Relaxed structures from a DFT study of As on Al's site in YAl3N4 (Cm)

They can include metastable forms and reference structures, such as a clean host or a free molecule. Learned potentials proposed many of the starting structures, and made any amorphous part.

A periodic cell (Al26AsN36Y9, charge +2), relaxed in r2SCAN:
72
Lattice="0 -9.8123 0 9.1326 0 5.0285 -8.6343 -4.9061 5.0669" pbc="T T T"
N 0.147 -4.907 1.348
N 0.156 -8.186 1.36
N 0.157 -1.631 1.359
Al 1.879 -8.195 2.022
Al 1.879 -1.617 2.022
Al 1.851 -4.906 2.086
Al -1.335 -8.126 2.432
Al -1.337 -4.91 2.45
Al -1.334 -1.693 2.43
N 4.721 -8.177 3.428
N 4.724 -4.909 3.419
N 4.721 -1.642 3.429
N -1.148 -9.816 3.469
N -1.2 -6.542 3.455
N -1.2 -3.278 3.455
N 1.251 -11.372 3.977
N -4.654 -9.811 3.956
N 1.252 -8.25 3.977
N -4.649 -6.539 3.96
N 1.3 -4.905 3.967
N -4.649 -3.268 3.96
Al 6.337 -8.175 4.447
Al 6.333 -4.904 4.448
Al 6.337 -1.632 4.447
Al -5.525 -11.454 4.476
As 0.392 -9.81 4.472
Al -5.523 -8.168 4.475
Al 0.37 -6.499 4.513
Al -5.526 -4.904 4.461
Al 0.37 -3.31 4.513
Y 3.24 -8.171 5.035
Y -2.727 -6.538 5.045
Y 3.248 -4.906 5.044
Y -2.727 -3.279 5.046
Y 3.239 -1.641 5.035
Y -8.616 -11.448 5.066
Y -2.74 -9.812 5.052
Y -8.617 -8.18 5.064
N -2.566 -11.443 6.386
N 0.123 -9.811 6.4
N 3.39 -9.812 6.358
N -2.566 -8.184 6.387
N 3.364 -6.551 6.383
N -2.554 -4.908 6.397
N 3.366 -3.261 6.383
N -5.819 -11.455 6.538
N -5.82 -8.168 6.538
N 6.051 -8.182 6.517
N 0.111 -6.537 6.504
N -5.801 -4.905 6.521
N 6.033 -4.907 6.499
N 0.112 -3.271 6.505
N 6.052 -1.628 6.519
Al -0.88 -11.503 7.135
Al 5.074 -9.811 7.119
Al -0.879 -8.118 7.133
Al 5.065 -6.537 7.13
Al -0.857 -4.904 7.14
Al 5.067 -3.275 7.13
Al -4.039 -11.449 7.514
Al 1.972 -9.815 7.521
Al -4.04 -8.182 7.513
Al 1.884 -6.541 7.494
Al -4.022 -4.91 7.516
Al 1.885 -3.277 7.494
N 1.995 -11.445 8.465
N 1.995 -8.185 8.465
N 1.99 -4.909 8.476
N -1.407 -11.442 8.992
N -1.408 -8.177 8.991
N -1.425 -4.903 9.001
Y 0.496 -4.908 10.085

A periodic cell (Al26AsN36Y9), relaxed in r2SCAN:
72
Lattice="0 -9.8123 0 9.1326 0 5.0285 -8.6343 -4.9061 5.0669" pbc="T T T"
N 0.169 -8.103 1.241
N 0.17 -1.71 1.246
N 0.162 -4.906 1.307
Al 1.881 -8.15 1.963
Al 1.882 -1.663 1.964
Al 1.867 -4.905 2.056
Al -1.344 -8.102 2.303
Al -1.345 -1.707 2.305
Al -1.316 -4.906 2.427
N -1.186 -9.809 3.131
N 4.667 -8.194 3.438
N -1.2 -6.554 3.419
N -1.201 -3.256 3.419
N 4.669 -1.616 3.436
N 4.705 -4.905 3.456
N 1.281 -8.198 3.822
N 1.286 -1.616 3.823
N 1.276 -4.905 3.945
N -4.538 -9.811 4.013
N 7.204 -9.812 3.971
N 7.085 -6.597 4.045
N -4.557 -6.523 3.984
N -4.56 -3.287 3.985
N 7.088 -3.213 4.046
As 0.317 -9.814 4.278
Al -5.428 -11.463 4.537
Al -5.427 -8.159 4.537
Al 6.273 -8.209 4.495
Al 0.385 -6.538 4.461
Al -5.474 -4.907 4.463
Al 6.286 -4.905 4.515
Al 0.384 -3.274 4.462
Al 6.273 -1.603 4.493
Y -2.555 -9.811 4.988
Y 3.206 -4.907 5.043
Y -2.654 -13.073 5.085
Y 3.174 -11.43 5.055
Y 3.17 -8.198 5.055
Y -2.651 -6.551 5.086
N -2.534 -11.398 6.404
N 3.34 -9.814 6.421
N -2.534 -8.226 6.406
N 3.377 -6.551 6.369
N -2.55 -4.905 6.426
N 3.376 -3.264 6.37
N -5.761 -11.439 6.542
N -5.761 -8.186 6.54
N 5.996 -8.183 6.508
N 0.117 -6.574 6.531
N -5.816 -4.906 6.468
N 6.029 -4.904 6.533
N 0.117 -3.237 6.532
N 5.994 -1.627 6.507
Al 5.073 -6.538 7.138
Al 5.071 -3.271 7.139
Al 5.055 -9.811 7.151
Al -0.847 -4.905 7.171
Al -0.894 -11.405 7.294
Al -0.893 -8.218 7.295
N 0.105 -9.813 7.42
Al -4.015 -11.435 7.535
Al -4.015 -8.188 7.534
Al 1.928 -6.553 7.518
Al -4.065 -4.905 7.504
Al 1.926 -3.26 7.519
Al 1.948 -9.813 7.673
N 2.156 -11.505 8.549
N 2.158 -8.121 8.548
N 2.039 -4.907 8.465
Y 0.491 -11.389 9.955
Y 0.493 -8.234 9.957
Y 0.531 -4.907 10.074

A periodic cell (Al26AsN36Y9, charge -2), relaxed in r2SCAN:
72
Lattice="0 -9.8123 0 9.1326 0 5.0285 -8.6343 -4.9061 5.0669" pbc="T T T"
Y -0.054 -9.816 0.056
N 0.138 -8.102 1.296
N 0.117 -4.906 1.287
N 0.138 -1.714 1.295
Al 1.86 -8.118 2.022
Al 1.828 -4.904 2.031
Al 1.857 -1.689 2.023
Al -1.456 -8.104 2.265
Al -1.457 -1.709 2.265
Al -1.363 -4.907 2.413
N -1.866 -9.812 2.793
N 4.649 -8.178 3.387
N -1.254 -6.555 3.403
N 4.699 -4.907 3.423
N -1.257 -3.258 3.404
N 4.647 -1.633 3.39
N 1.405 -7.979 3.841
N 1.386 -1.814 3.845
N 1.214 -4.899 3.9
N 7.161 -9.813 3.953
N 7.127 -6.575 3.99
N -4.613 -6.512 3.954
N -4.617 -3.298 3.952
N 7.124 -3.239 3.989
N -4.465 -9.81 4.135
Al 6.243 -8.167 4.447
Al 0.372 -6.53 4.409
Al 0.366 -3.278 4.414
Al 6.243 -1.648 4.448
Al -5.42 -11.419 4.509
Al -5.421 -8.203 4.512
Al -5.535 -4.907 4.477
Al 6.282 -4.908 4.479
As 0.822 -9.807 4.705
Y -2.319 -9.814 4.948
Y 3.14 -4.914 4.967
Y -2.712 -13.072 5.051
Y 3.238 -11.364 5.139
Y 3.247 -8.265 5.141
Y -2.707 -6.556 5.051
N -2.542 -11.417 6.377
N -2.542 -8.211 6.378
N 5.928 -8.017 6.356
N 3.297 -6.502 6.359
N -2.583 -4.908 6.392
N 3.293 -3.317 6.352
N 5.93 -1.8 6.355
N -5.798 -11.427 6.501
N -5.799 -8.195 6.507
N 0.083 -6.56 6.54
N -5.852 -4.905 6.486
N 5.998 -4.905 6.495
N 0.081 -3.257 6.54
N 3.587 -9.818 6.598
Al 5.009 -6.501 7.085
Al 5.005 -3.31 7.083
N 0.1 -9.816 7.219
Al 5.35 -9.815 7.241
Al -0.885 -4.909 7.16
Al -0.898 -11.437 7.251
Al -0.897 -8.191 7.25
Al -4.046 -11.424 7.476
Al -4.046 -8.199 7.478
Al 1.878 -6.534 7.518
Al -4.094 -4.906 7.485
Al 1.878 -3.281 7.517
Al 1.995 -9.814 7.601
N 2.124 -11.492 8.524
N 2.126 -8.137 8.524
N 1.956 -4.907 8.52
Y 0.499 -11.417 9.98
Y 0.498 -8.207 9.978

A periodic cell (Al26AsN36Y9, charge -4), relaxed in r2SCAN:
72
Lattice="0 -9.8123 0 9.1326 0 5.0285 -8.6343 -4.9061 5.0669" pbc="T T T"
Y -0.019 -9.845 0.064
N 0.146 -8.09 1.238
N 0.119 -4.928 1.236
N 0.176 -1.762 1.298
Al 1.876 -8.146 1.98
Al 1.821 -4.938 2.007
Al 1.906 -1.823 2.021
Al -1.439 -8.115 2.241
Al -1.42 -1.731 2.258
Al -1.33 -4.94 2.406
N -1.807 -9.827 2.77
N 4.644 -8.199 3.392
N -1.274 -6.596 3.393
N 4.67 -4.915 3.437
N -1.241 -3.283 3.397
N 4.662 -1.628 3.394
N 1.723 -2.367 3.736
N 1.483 -7.956 3.755
N -4.571 -6.515 3.944
N 1.129 -5.061 3.871
N 7.162 -9.812 4.004
N 7.05 -6.605 4.029
N -4.57 -3.307 3.966
N 7.102 -3.236 3.998
N -4.412 -9.827 4.095
Al 0.403 -3.381 4.344
Al 0.36 -6.656 4.417
Al -5.383 -11.414 4.504
Al -5.382 -8.225 4.469
Al 6.219 -8.193 4.478
Al -5.497 -4.918 4.482
Al 6.263 -4.906 4.49
Al 6.237 -1.654 4.459
Y -2.256 -9.801 4.937
Y 3.04 -4.799 4.908
Y -2.672 -13.067 5.061
Y 3.146 -11.338 5.084
As 0.651 -9.288 5.137
Y -2.679 -6.57 5.079
Y 3.225 -8.202 5.166
N 3.308 -6.4 6.335
N -2.54 -11.402 6.385
N -5.741 -8.266 6.395
N -2.547 -8.23 6.403
N 5.92 -8.026 6.376
N -2.576 -4.898 6.406
N 3.331 -3.269 6.365
N 5.966 -1.799 6.372
N -5.765 -11.449 6.475
N -5.833 -4.948 6.466
N 6.024 -4.9 6.509
N 0.082 -13.073 6.611
N 3.609 -9.798 6.566
N 0.068 -6.483 6.651
Al 5.018 -6.478 7.077
Al 5.029 -3.3 7.082
Al 5.366 -9.825 7.23
Al -0.855 -8.219 7.222
Al -0.889 -4.889 7.213
Al -0.923 -11.455 7.302
Al -4.045 -11.438 7.494
Al 2.003 -9.777 7.549
Al -4.062 -8.208 7.48
Al 1.887 -6.497 7.504
Al -4.1 -4.914 7.491
Al 1.917 -3.259 7.531
N 0.077 -9.891 7.552
N 2.188 -11.472 8.519
N 2.168 -8.101 8.494
N 1.999 -4.882 8.539
Y 0.486 -11.404 9.877
Y 0.503 -8.232 9.908

A periodic cell (Al26AsN36Y9, charge -3, atomic moments summing to 0.6 μB), relaxed in r2SCAN:
72
Lattice="0 -9.8123 0 9.1326 0 5.0285 -8.6343 -4.9061 5.0669" pbc="T T T"
Y -0.025 -9.829 0.074
N 0.152 -8.097 1.289
N 0.121 -4.921 1.26
N 0.158 -1.742 1.295
Al 1.885 -8.123 2.005
Al 1.829 -4.923 2.017
Al 1.878 -1.762 2.045
Al -1.446 -8.112 2.258
Al -1.433 -1.727 2.266
Al -1.343 -4.921 2.41
N -1.837 -9.824 2.779
N 4.667 -8.202 3.382
N -1.264 -6.572 3.397
N 4.69 -4.925 3.434
N -1.252 -3.275 3.404
N 4.665 -1.649 3.391
N 1.494 -7.868 3.801
N 1.557 -2.102 3.804
N 1.174 -4.965 3.877
N 7.103 -6.601 4.011
N -4.588 -6.518 3.954
N -4.591 -3.312 3.958
N 7.124 -3.254 3.994
N 7.177 -0.017 3.979
N -4.434 -9.823 4.113
Al 0.364 -6.549 4.414
Al 0.393 -3.325 4.388
Al -5.393 -11.425 4.507
Al -5.399 -8.22 4.495
Al 6.248 -8.193 4.458
Al -5.516 -4.918 4.485
Al 6.277 -4.919 4.488
Al 6.249 -1.666 4.453
Y -2.284 -9.834 4.941
As 0.728 -9.356 4.917
Y 3.086 -4.865 4.939
Y 3.187 -11.357 5.1
Y -2.69 -6.584 5.07
Y -2.691 -3.272 5.057
Y 3.28 -8.229 5.161
N -2.53 -11.427 6.382
N -2.542 -8.245 6.391
N 5.923 -8.028 6.363
N 3.315 -6.45 6.355
N -2.573 -4.925 6.4
N 3.319 -3.301 6.359
N 5.955 -1.81 6.361
N -5.771 -11.438 6.483
N -5.765 -8.237 6.451
N -5.841 -4.928 6.484
N 6.019 -4.909 6.5
N 3.594 -9.818 6.584
N 0.084 -6.54 6.578
N 0.084 -3.279 6.575
Al 5.024 -6.489 7.087
Al 5.022 -3.313 7.082
Al 5.359 -9.834 7.235
Al -0.88 -8.224 7.239
Al -0.88 -4.916 7.185
Al -0.902 -11.47 7.277
N 0.093 -9.871 7.361
Al -4.037 -11.44 7.482
Al -4.049 -8.218 7.478
Al 1.892 -6.525 7.512
Al -4.091 -4.927 7.49
Al 1.903 -3.279 7.521
Al 2.005 -9.811 7.582
N 2.161 -11.494 8.527
N 2.151 -8.13 8.505
N 1.978 -4.905 8.531
Y 0.504 -11.422 9.94
Y 0.512 -8.222 9.949

A periodic cell (Al26AsN36Y9, charge -1, atomic moments summing to 0.7 μB), relaxed in r2SCAN:
72
Lattice="0 -9.8123 0 9.1326 0 5.0285 -8.6343 -4.9061 5.0669" pbc="T T T"
Y -0.044 -9.814 0.06
N 0.145 -8.122 1.336
N 0.126 -4.906 1.301
N 0.145 -1.694 1.335
Al 1.874 -8.146 2.037
Al 1.834 -4.905 2.043
Al 1.871 -1.664 2.035
Al -1.465 -8.108 2.277
Al -1.466 -1.704 2.276
Al -1.352 -4.906 2.426
N -1.883 -9.812 2.811
N 4.667 -8.174 3.381
N -1.236 -6.56 3.41
N 4.709 -4.906 3.421
N -1.239 -3.252 3.41
N 4.665 -1.637 3.383
N 1.388 -8.076 3.894
N 1.227 -4.901 3.914
N 1.373 -1.722 3.894
N 7.159 -6.56 3.97
N -4.617 -6.516 3.957
N -4.62 -3.294 3.956
N 7.159 -3.252 3.969
N -4.529 -9.811 4.095
Al 6.269 -8.162 4.425
Al 0.376 -6.535 4.44
Al 0.371 -3.274 4.441
Al 6.269 -1.651 4.426
Al -5.445 -11.436 4.515
Al -5.445 -8.188 4.515
Al -5.536 -4.907 4.475
Al 6.295 -4.907 4.474
As 0.645 -9.806 4.634
Y -2.432 -9.813 4.94
Y 3.159 -4.911 4.976
Y -2.707 -13.074 5.051
Y 3.282 -11.399 5.132
Y 3.289 -8.232 5.137
Y -2.703 -6.553 5.052
N 5.915 -8.027 6.343
N 5.916 -1.787 6.343
N -2.537 -11.416 6.373
N -2.537 -8.211 6.375
N 3.302 -6.497 6.369
N -2.571 -4.908 6.391
N 3.299 -3.321 6.366
N -5.805 -11.438 6.521
N 3.519 -9.819 6.545
N -5.805 -8.186 6.522
N 0.091 -6.558 6.52
N -5.839 -4.906 6.493
N 6.009 -4.905 6.498
N 0.09 -3.257 6.521
N 0.144 -9.815 7.071
Al 5.015 -6.497 7.094
Al 5.012 -3.314 7.093
Al -0.879 -11.439 7.222
Al 5.323 -9.815 7.212
Al -0.879 -8.189 7.222
Al -0.874 -4.908 7.151
Al -4.037 -11.426 7.477
Al -4.037 -8.199 7.478
Al 1.873 -6.533 7.517
Al -4.075 -4.906 7.486
Al 1.871 -3.282 7.518
Al 1.995 -9.815 7.623
N 2.1 -11.493 8.531
N 2.101 -8.136 8.528
N 1.953 -4.908 8.52
N -1.455 -4.906 9.013
Y 0.506 -11.438 10.021
Y 0.507 -8.186 10.019

A periodic cell (Al26AsN36Y9, charge +1, atomic moments summing to 0.7 μB), relaxed in r2SCAN:
72
Lattice="0 -9.8123 0 9.1326 0 5.0285 -8.6343 -4.9061 5.0669" pbc="T T T"
N 0.159 -8.154 1.285
N 0.15 -4.909 1.332
N 0.158 -1.667 1.285
Al 1.882 -8.173 1.974
Al 1.881 -1.642 1.973
Al 1.855 -4.906 2.069
Al -1.352 -8.114 2.344
Al -1.353 -1.703 2.343
Al -1.338 -4.908 2.432
N -1.18 -9.815 3.248
N 4.691 -8.183 3.421
N -1.209 -6.553 3.421
N 4.706 -4.906 3.432
N -1.212 -3.263 3.422
N 4.689 -1.63 3.422
N 1.271 -8.216 3.854
N 1.27 -1.596 3.854
N -4.586 -9.812 3.98
N 7.158 -6.567 3.989
N -4.609 -6.534 3.958
N 1.279 -4.906 3.951
N -4.612 -3.279 3.959
N 7.158 -3.246 3.989
As 0.351 -9.814 4.321
Al -5.505 -4.908 4.448
Al -5.478 -11.457 4.498
Al -5.476 -8.168 4.498
Al 6.3 -8.193 4.46
Al 0.372 -6.527 4.47
Al 6.299 -4.907 4.48
Al 0.37 -3.289 4.469
Al 6.3 -1.621 4.459
Y 3.196 -11.44 5.034
Y -2.63 -9.808 5.01
Y 3.198 -8.189 5.035
Y 3.216 -4.909 5.038
Y -2.698 -6.545 5.054
Y -2.702 -3.271 5.056
N -2.561 -11.423 6.385
N 3.348 -9.814 6.388
N -2.562 -8.201 6.387
N 3.361 -6.557 6.363
N -2.557 -4.907 6.397
N 3.359 -3.26 6.364
N -5.796 -11.445 6.525
N -5.797 -8.181 6.523
N 6.012 -8.184 6.494
N 0.107 -6.561 6.504
N -5.81 -4.907 6.477
N 6.02 -4.906 6.508
N 0.107 -3.25 6.503
N 6.011 -1.632 6.493
N 0.085 -9.812 7.013
Al 5.055 -9.814 7.127
Al 5.058 -6.541 7.121
Al -0.857 -4.906 7.138
Al 5.056 -3.272 7.122
Al -0.901 -11.465 7.217
Al -0.901 -8.159 7.216
Al -4.037 -11.438 7.512
Al -4.038 -8.187 7.511
Al 1.9 -6.551 7.496
Al -4.046 -4.907 7.498
Al 1.898 -3.264 7.498
Al 1.94 -9.814 7.594
N 2.068 -11.474 8.513
N 2.071 -8.154 8.511
N 2.011 -4.908 8.454
N -1.434 -4.906 9.004
Y 0.502 -11.428 10.043
Y 0.504 -8.203 10.04
Y 0.506 -4.91 10.057

A periodic cell (Al26AsN36Y9, charge +2), relaxed in r2SCAN:
72
Lattice="0 -9.8123 0 9.1326 0 5.0285 -8.6343 -4.9061 5.0669" pbc="T T T"
N 0.179 -8.191 1.34
N 0.158 -4.908 1.327
N 0.181 -1.623 1.339
Al 1.839 -8.118 2.124
Al 1.847 -4.906 2.088
Al 1.84 -1.693 2.124
Al -1.314 -8.19 2.447
Al -1.324 -4.911 2.435
Al -1.313 -1.632 2.446
N -1.198 -9.818 3.432
N 4.726 -8.253 3.401
N -1.197 -6.55 3.421
N 4.705 -4.911 3.428
N -1.197 -3.271 3.419
N 4.728 -1.567 3.399
N -4.622 -9.812 3.973
N 1.3 -8.171 3.976
N -4.617 -6.547 3.961
N 1.282 -4.906 3.951
N -4.615 -3.264 3.959
N 1.301 -1.639 3.977
Al -5.484 -4.906 4.385
Al -5.519 -11.443 4.474
Al 0.406 -9.812 4.48
Al -5.52 -8.182 4.474
Al 6.365 -8.187 4.497
Al 0.405 -6.535 4.47
Al 6.316 -4.906 4.467
Al 0.406 -3.276 4.469
Al 6.366 -1.626 4.496
Y -2.688 -9.817 5.046
Y -2.686 -6.554 5.013
Y 3.201 -4.91 5.045
Y -2.684 -3.267 5.012
Y 3.222 -11.451 5.067
Y 3.22 -8.181 5.067
N -2.579 -11.475 6.387
N 3.35 -9.816 6.399
N -2.579 -8.159 6.388
N 3.359 -6.546 6.395
N -2.623 -4.909 6.441
N 3.358 -3.274 6.394
N -5.809 -11.449 6.537
N 0.086 -9.814 6.516
N -5.809 -8.175 6.537
N 6.03 -8.183 6.483
N 0.078 -6.53 6.511
N 6.031 -4.908 6.494
N 0.078 -3.285 6.51
N 6.03 -1.631 6.481
N -5.727 -4.906 6.604
Al -0.871 -11.452 7.139
Al 5.065 -9.814 7.134
Al -0.87 -8.176 7.138
Al 5.076 -6.542 7.112
Al 5.076 -3.274 7.111
Al -0.831 -4.907 7.163
Al -4.061 -11.423 7.469
Al 1.859 -9.818 7.504
Al -4.061 -8.211 7.469
Al 1.869 -6.553 7.498
As -4.051 -4.91 7.506
Al 1.869 -3.271 7.497
N 1.997 -11.456 8.481
N 1.997 -8.181 8.481
N 2.008 -4.912 8.483
N -1.455 -11.459 9.006
N -1.453 -8.165 9.005
N -1.427 -4.906 9.002
Y 0.496 -11.452 10.083
Y 0.497 -8.175 10.083
Y 0.506 -4.907 10.079

A periodic cell (Al26AsN36Y9), relaxed in r2SCAN:
72
Lattice="0 -9.8123 0 9.1326 0 5.0285 -8.6343 -4.9061 5.0669" pbc="T T T"
N 0.005 -8.086 1.329
N 0.005 -1.733 1.331
N 0.141 -4.909 1.378
Al 1.737 -8.193 2.004
Al 1.738 -1.623 2.004
Al 1.848 -4.908 2.105
Al -1.396 -8.161 2.476
Al -1.349 -4.908 2.47
Al -1.396 -1.656 2.477
N -1.221 -9.815 3.438
N 4.711 -4.909 3.432
N 4.892 -8.144 3.512
N -1.255 -6.532 3.49
N -1.256 -3.284 3.491
N 4.894 -1.675 3.511
N 1.28 -8.184 3.909
N 1.282 -1.631 3.909
N -4.646 -9.813 3.965
N -4.653 -6.522 3.954
N 1.279 -4.907 3.969
N -4.654 -3.292 3.955
Al 0.396 -9.814 4.445
Al -5.639 -4.908 4.394
Al -5.524 -11.461 4.469
Al -5.522 -8.166 4.468
Al 0.388 -6.553 4.464
Al 6.331 -4.908 4.463
Al 0.387 -3.263 4.465
Al 6.456 -8.176 4.557
Al 6.458 -1.639 4.557
Y -2.712 -9.816 5.039
Y 3.233 -8.186 4.976
Y 3.234 -1.629 4.974
Y -2.742 -6.502 5.088
Y -8.505 -4.908 5.136
Y 3.204 -4.909 5.052
Y -2.744 -3.318 5.089
N -6.372 -4.908 6.158
N 3.354 -9.815 6.336
N 3.364 -6.581 6.344
N 3.364 -3.234 6.345
N -2.571 -11.463 6.381
N -2.57 -8.169 6.381
N -5.817 -11.473 6.538
N 0.099 -9.814 6.492
N -5.816 -8.157 6.538
N 6.008 -8.179 6.537
N 0.115 -6.576 6.489
N -2.424 -4.91 6.536
N 6.015 -4.907 6.496
N 0.114 -3.24 6.488
N 6.008 -1.635 6.535
Al -0.858 -11.445 7.127
Al 5.041 -9.814 7.127
Al -0.858 -8.184 7.128
Al 5.051 -6.548 7.123
Al 5.051 -3.266 7.123
Al -0.693 -4.909 7.234
Al 1.867 -6.573 7.435
Al 1.866 -3.242 7.436
Al -4.029 -11.441 7.509
Al 1.885 -9.814 7.461
Al -4.028 -8.19 7.509
As -3.933 -4.91 7.585
N 1.916 -4.907 8.313
N 2.017 -11.445 8.451
N 2.019 -8.182 8.45
N -1.399 -11.422 9.005
N -1.398 -8.205 9.007
N -1.332 -4.907 9.081
Y 0.519 -11.407 10.066
Y 0.522 -8.225 10.066

A periodic cell (Al26AsN36Y9, charge -2), relaxed in r2SCAN:
72
Lattice="0 -9.8123 0 9.1326 0 5.0285 -8.6343 -4.9061 5.0669" pbc="T T T"
N 0.002 -8.104 1.287
N 0.003 -1.709 1.293
N 0.107 -4.907 1.444
Al 1.689 -8.173 2.055
Al 1.689 -1.64 2.061
Al 1.816 -4.91 2.169
Al -1.413 -8.175 2.444
Al -1.413 -1.64 2.449
Al -1.421 -4.907 2.524
As 4.242 -9.825 2.617
N -1.216 -9.812 3.393
N 4.871 -8.043 3.453
N -1.414 -6.611 3.452
N 4.702 -4.912 3.459
N -1.421 -3.207 3.451
N 4.869 -1.788 3.472
N 1.192 -8.137 3.924
N 1.186 -1.674 3.927
N -4.582 -9.81 3.961
N -4.65 -6.519 3.971
N 1.244 -4.907 4.011
N -4.654 -3.289 3.97
Al 0.387 -9.812 4.428
Al -5.618 -4.907 4.393
Al -5.476 -11.44 4.511
Al -5.475 -8.183 4.511
Al 6.432 -8.18 4.458
Al 6.327 -4.911 4.49
Al 6.435 -1.643 4.465
Al 0.176 -6.412 4.617
Al 0.16 -3.415 4.623
Y 3.19 -8.19 4.906
Y 3.185 -1.624 4.906
Y -2.644 -9.816 5.018
Y -8.606 -11.374 5.059
Y -8.601 -8.244 5.061
Y -8.528 -4.912 5.08
Y 3.182 -4.916 5.102
Y -2.782 -6.408 5.248
Y -2.795 -3.418 5.253
N -1.248 -4.905 5.509
N -6.346 -4.906 6.186
N 3.346 -9.815 6.315
N -2.513 -11.45 6.387
N -2.515 -8.186 6.393
N 3.43 -6.613 6.352
N 3.429 -3.212 6.351
N 0.131 -9.815 6.522
N 6.024 -8.213 6.463
N 6.011 -4.908 6.486
N 6.023 -1.603 6.468
N 0.292 -12.916 6.646
N -5.818 -11.459 6.556
N -5.82 -8.175 6.558
N 0.292 -6.718 6.64
Al 5.045 -9.814 7.074
Al 5.108 -6.569 7.132
Al -0.438 -4.912 7.134
Al 5.108 -3.245 7.134
Al -0.799 -11.423 7.155
Al -0.799 -8.21 7.158
Al 1.986 -12.99 7.495
Al -4.006 -11.396 7.507
Al 1.922 -9.814 7.479
Al -4.009 -8.233 7.511
Al 1.985 -6.641 7.494
N 1.954 -4.91 8.314
N 2.081 -11.401 8.53
N 2.083 -8.227 8.53
N -1.337 -4.912 8.904
N -1.382 -11.406 9.018
N -1.379 -8.23 9.023

A periodic cell (Al26AsN36Y9, charge -4), relaxed in r2SCAN:
72
Lattice="0 -9.8123 0 9.1326 0 5.0285 -8.6343 -4.9061 5.0669" pbc="T T T"
Y 0.116 -3.303 0.064
N -0.027 -8.064 1.317
N 0.064 -1.659 1.357
N 0.081 -4.905 1.471
Al 1.717 -8.139 2.004
Al 1.807 -4.907 2.149
Al 1.828 -1.577 2.07
As 4.027 -0.497 2.39
Al -1.415 -8.158 2.483
Al -1.361 -1.654 2.513
Al -1.429 -4.916 2.55
N -1.226 -9.799 3.441
N 4.751 -4.786 3.382
N -1.351 -6.588 3.49
N -1.401 -3.241 3.51
N 4.932 -1.887 3.656
N 4.841 -7.613 3.762
N 1.208 -8.152 3.887
N -4.706 -6.528 3.926
N -4.677 -3.295 3.896
N -4.58 -9.826 3.96
N 1.258 -4.912 4.028
N 1.124 -1.688 3.952
Al -5.652 -4.894 4.326
Al 0.383 -9.817 4.44
Al 6.37 -4.871 4.433
Al -5.483 -11.455 4.469
Al -5.5 -8.207 4.482
Al 6.411 -8.085 4.489
Al 6.477 -1.618 4.529
Al 0.267 -6.51 4.563
Al 0.22 -3.335 4.59
Y 3.225 -8.291 4.86
Y 3.166 -1.683 4.885
Y 3.28 -5.02 5.024
Y -8.522 -14.686 5.113
Y -8.548 -11.361 5.066
Y -2.663 -9.806 5.062
Y -2.821 -6.447 5.214
Y -2.888 -13.197 5.298
N -1.544 -4.886 5.741
N -6.398 -14.548 6.039
N 3.394 -9.903 6.326
N 3.374 -6.687 6.346
N 3.422 -3.307 6.297
N -2.499 -11.438 6.42
N -2.484 -8.165 6.411
N -5.829 -11.431 6.524
N 0.148 -9.805 6.494
N -5.891 -8.264 6.463
N 6.037 -8.216 6.537
N 6.005 -4.934 6.47
N 6.082 -1.629 6.534
N 0.291 -12.934 6.589
N 0.275 -6.697 6.571
Al -0.769 -11.425 7.147
Al 5.08 -9.843 7.091
Al 5.052 -6.609 7.101
Al 5.098 -3.264 7.093
Al -0.777 -8.183 7.168
Al -0.495 -4.895 7.165
Al 1.934 -9.843 7.447
Al 1.977 -3.228 7.44
Al -3.996 -11.316 7.546
Al -4.019 -8.119 7.491
Al 1.943 -6.66 7.458
N 1.896 -4.939 8.274
N 2.082 -11.443 8.478
N 2.055 -8.262 8.492
N -1.352 -14.661 8.964
N -1.273 -11.342 9.003
N -1.27 -8.193 9.048

A periodic cell (Al26AsN36Y9, charge -3, atomic moments summing to 0.6 μB), relaxed in r2SCAN:
72
Lattice="0 -9.8123 0 9.1326 0 5.0285 -8.6343 -4.9061 5.0669" pbc="T T T"
N -0.017 -8.059 1.289
N 0.045 -1.657 1.332
N 0.095 -4.88 1.459
Al 1.695 -8.117 2.024
Al 1.768 -1.568 2.085
Al 1.811 -4.892 2.166
Al -1.421 -8.157 2.444
Al -1.434 -4.892 2.528
Al -1.38 -1.633 2.488
As 4.097 -0.45 2.468
N -1.222 -9.783 3.41
N -1.395 -6.592 3.445
N 4.728 -4.892 3.442
N 4.834 -7.92 3.514
N -1.447 -3.21 3.482
N 4.896 -1.925 3.607
N 1.206 -8.135 3.902
N 1.134 -1.679 3.947
N -4.578 -9.808 3.956
N -4.664 -6.511 3.952
N 1.253 -4.894 4.019
N -4.645 -3.274 3.958
Al 0.384 -9.8 4.432
Al 6.398 -8.162 4.431
Al -5.627 -4.882 4.363
Al -5.48 -11.435 4.502
Al -5.475 -8.184 4.498
Al 6.35 -4.899 4.475
Al 6.458 -1.655 4.509
Al 0.191 -6.41 4.611
Al 0.143 -3.403 4.63
Y 3.215 -8.228 4.873
Y 3.149 -1.661 4.914
Y -2.65 -9.82 5.028
Y -8.528 -14.681 5.092
Y -8.605 -11.343 5.057
Y -8.544 -8.198 5.103
Y 3.218 -4.93 5.082
Y -2.779 -6.429 5.216
Y -2.852 -3.461 5.34
N -1.272 -4.91 5.532
N -6.377 -14.585 6.107
N 3.363 -9.849 6.315
N 3.418 -6.636 6.333
N -2.509 -11.452 6.384
N -2.5 -8.18 6.401
N 3.431 -3.24 6.357
N -5.831 -11.417 6.534
N 0.138 -9.812 6.517
N -5.836 -8.205 6.521
N 6.022 -8.213 6.475
N 6.003 -4.912 6.477
N 6.061 -1.605 6.501
N 0.285 -12.921 6.646
N 0.293 -6.72 6.627
Al 5.06 -9.822 7.073
Al 5.092 -6.579 7.113
Al -0.444 -4.921 7.146
Al 5.118 -3.236 7.136
Al -0.793 -11.421 7.152
Al -0.784 -8.207 7.171
Al 1.978 -13.002 7.485
Al -4.013 -11.377 7.522
Al 1.931 -9.821 7.469
Al -4.008 -8.233 7.507
Al 1.984 -6.649 7.476
N 1.936 -4.923 8.294
N 2.079 -11.411 8.52
N 2.085 -8.236 8.514
N -1.349 -4.913 8.91
N -1.356 -11.394 9.007
N -1.308 -8.233 9.042
